Relaxed structures from a DFT study of AlF2I adsorbed on Al/Rh-terminated RhAl(110)

They can include metastable forms and reference structures, such as a clean host or a free molecule. Learned potentials proposed many of the starting structures, and made any amorphous part.

A slab (Al33F2IRh32), relaxed in rev-vdW-DF2 with the first 32 atoms held:
68
Lattice="10.3569 0 0 -3.4523 9.7646 0 0 0 25" pbc="T T F"
Rh 0.863 1.221 6
Al 3.452 1.221 6
Rh 6.042 1.221 6
Al 8.631 1.221 6
Al 0 3.662 6
Rh 2.589 3.662 6
Al 5.178 3.662 6
Rh 7.768 3.662 6
Rh -0.863 6.103 6
Al 1.726 6.103 6
Rh 4.315 6.103 6
Al 6.905 6.103 6
Al -1.726 8.544 6
Rh 0.863 8.544 6
Al 3.452 8.544 6
Rh 6.042 8.544 6
Al 0 0 8.114
Rh 2.589 0 8.114
Al 5.178 0 8.114
Rh 7.768 0 8.114
Rh -0.863 2.441 8.114
Al 1.726 2.441 8.114
Rh 4.315 2.441 8.114
Al 6.905 2.441 8.114
Al -1.726 4.882 8.114
Rh 0.863 4.882 8.114
Al 3.452 4.882 8.114
Rh 6.042 4.882 8.114
Rh -2.589 7.324 8.114
Al 0 7.324 8.114
Rh 2.589 7.324 8.114
Al 5.179 7.324 8.114
Rh 0.858 1.224 10.208
Al 3.446 1.224 10.24
Rh 6.04 1.222 10.182
Al 8.627 1.204 10.234
Al 0.015 3.67 10.235
Rh 2.588 3.658 10.202
Al 5.183 3.667 10.237
Rh 7.772 3.659 10.17
Rh -0.865 6.103 10.182
Al 1.728 6.102 10.243
Rh 4.308 6.108 10.186
Al 6.901 6.097 10.237
Al -1.732 8.549 10.24
Rh 0.873 8.537 10.179
Al 3.453 8.543 10.243
Rh 6.045 8.546 10.203
Rh 7.76 0.002 12.239
Rh 4.33 2.45 12.236
Rh 9.475 2.454 12.247
Rh 0.859 4.889 12.239
Rh 6.041 4.883 12.239
Rh 7.765 7.307 12.237
Rh -0.855 9.759 12.218
Rh 2.584 7.327 12.253
Al 5.179 0.008 12.415
Al 3.457 4.886 12.429
Al -0.007 7.32 12.415
Al 5.177 7.319 12.43
Al 6.928 2.462 12.46
Al 8.619 4.854 12.461
Al 1.752 2.449 12.638
Al 6.906 9.738 12.638
F -0.063 0.249 14.544
F 1.471 2.42 14.543
Al -0.311 2.052 14.582
I 8.958 2.821 16.684

A slab (Al33F2IRh32), relaxed in rev-vdW-DF2 with the first 32 atoms held:
68
Lattice="10.3569 0 0 -3.4523 9.7646 0 0 0 25" pbc="T T F"
Rh 0.863 1.221 6
Al 3.452 1.221 6
Rh 6.042 1.221 6
Al 8.631 1.221 6
Al 0 3.662 6
Rh 2.589 3.662 6
Al 5.178 3.662 6
Rh 7.768 3.662 6
Rh -0.863 6.103 6
Al 1.726 6.103 6
Rh 4.315 6.103 6
Al 6.905 6.103 6
Al -1.726 8.544 6
Rh 0.863 8.544 6
Al 3.452 8.544 6
Rh 6.042 8.544 6
Al 0 0 8.114
Rh 2.589 0 8.114
Al 5.178 0 8.114
Rh 7.768 0 8.114
Rh -0.863 2.441 8.114
Al 1.726 2.441 8.114
Rh 4.315 2.441 8.114
Al 6.905 2.441 8.114
Al -1.726 4.882 8.114
Rh 0.863 4.882 8.114
Al 3.452 4.882 8.114
Rh 6.042 4.882 8.114
Rh -2.589 7.324 8.114
Al 0 7.324 8.114
Rh 2.589 7.324 8.114
Al 5.179 7.324 8.114
Rh 0.851 1.229 10.174
Al 3.454 1.214 10.232
Rh 6.05 1.212 10.187
Al 8.623 1.21 10.235
Rh 2.578 3.669 10.198
Al 5.191 3.655 10.227
Rh 7.789 3.657 10.195
Rh -0.852 6.09 10.227
Rh 4.296 6.118 10.179
Al 6.903 6.101 10.234
Rh 0.881 8.527 10.19
Rh 6.031 8.55 10.183
Al -1.73 8.557 10.226
Al 0.004 3.676 10.287
Al 1.719 6.096 10.254
Al 3.454 8.545 10.262
Rh 4.34 2.425 12.236
Rh 6.031 4.879 12.215
Rh 7.754 7.355 12.223
Rh -0.853 9.763 12.222
Rh 7.781 0.012 12.264
Rh -0.838 2.435 12.294
Rh 2.592 7.255 12.297
Al 1.761 2.396 12.412
Al 3.512 4.825 12.396
Rh 0.911 4.857 12.392
Al 5.185 7.316 12.408
Al -0.061 7.366 12.413
Al 1.725 9.754 12.408
Al 0.023 0.031 12.475
Al 6.937 2.461 12.457
Al 8.543 4.944 12.609
Al -0.323 3.466 14.392
F -1.594 4.741 14.527
I 1.565 6.382 14.696
F 0.275 3.135 15.905

A slab (Al33F2IRh32), relaxed in rev-vdW-DF2 with the first 32 atoms held:
68
Lattice="10.3569 0 0 -3.4523 9.7646 0 0 0 25" pbc="T T F"
Rh 0.863 1.221 6
Al 3.452 1.221 6
Rh 6.042 1.221 6
Al 8.631 1.221 6
Al 0 3.662 6
Rh 2.589 3.662 6
Al 5.178 3.662 6
Rh 7.768 3.662 6
Rh -0.863 6.103 6
Al 1.726 6.103 6
Rh 4.315 6.103 6
Al 6.905 6.103 6
Al -1.726 8.544 6
Rh 0.863 8.544 6
Al 3.452 8.544 6
Rh 6.042 8.544 6
Al 0 0 8.114
Rh 2.589 0 8.114
Al 5.178 0 8.114
Rh 7.768 0 8.114
Rh -0.863 2.441 8.114
Al 1.726 2.441 8.114
Rh 4.315 2.441 8.114
Al 6.905 2.441 8.114
Al -1.726 4.882 8.114
Rh 0.863 4.882 8.114
Al 3.452 4.882 8.114
Rh 6.042 4.882 8.114
Rh -2.589 7.324 8.114
Al 0 7.324 8.114
Rh 2.589 7.324 8.114
Al 5.179 7.324 8.114
Rh 0.852 1.239 10.194
Al 3.451 1.22 10.234
Rh 6.05 1.213 10.183
Al 8.623 1.21 10.234
Rh 2.573 3.669 10.228
Al 5.191 3.663 10.226
Rh 7.779 3.654 10.173
Rh -0.853 6.095 10.198
Rh 4.293 6.114 10.191
Al 6.898 6.102 10.232
Rh 0.883 8.531 10.179
Rh 6.03 8.549 10.187
Al -1.737 8.554 10.227
Al 0.011 3.671 10.286
Al 1.722 6.094 10.254
Al 3.453 8.547 10.262
Rh 4.349 2.438 12.224
Rh 6.037 4.892 12.222
Rh 7.744 7.342 12.236
Rh -0.864 9.754 12.215
Rh 7.775 0.017 12.264
Rh 9.48 2.463 12.292
Rh 2.52 7.306 12.295
Al 5.169 0.004 12.408
Al 3.513 4.839 12.415
Rh 0.821 4.919 12.392
Al 8.576 4.901 12.412
Al 5.168 7.321 12.406
Al -0.075 7.361 12.397
Al 0.007 0.038 12.459
Al 6.926 2.473 12.476
Al 1.81 2.378 12.609
Al -0.075 3.301 14.39
F 1.545 2.517 14.528
I 2.061 6.035 14.688
F -0.597 3.755 15.899
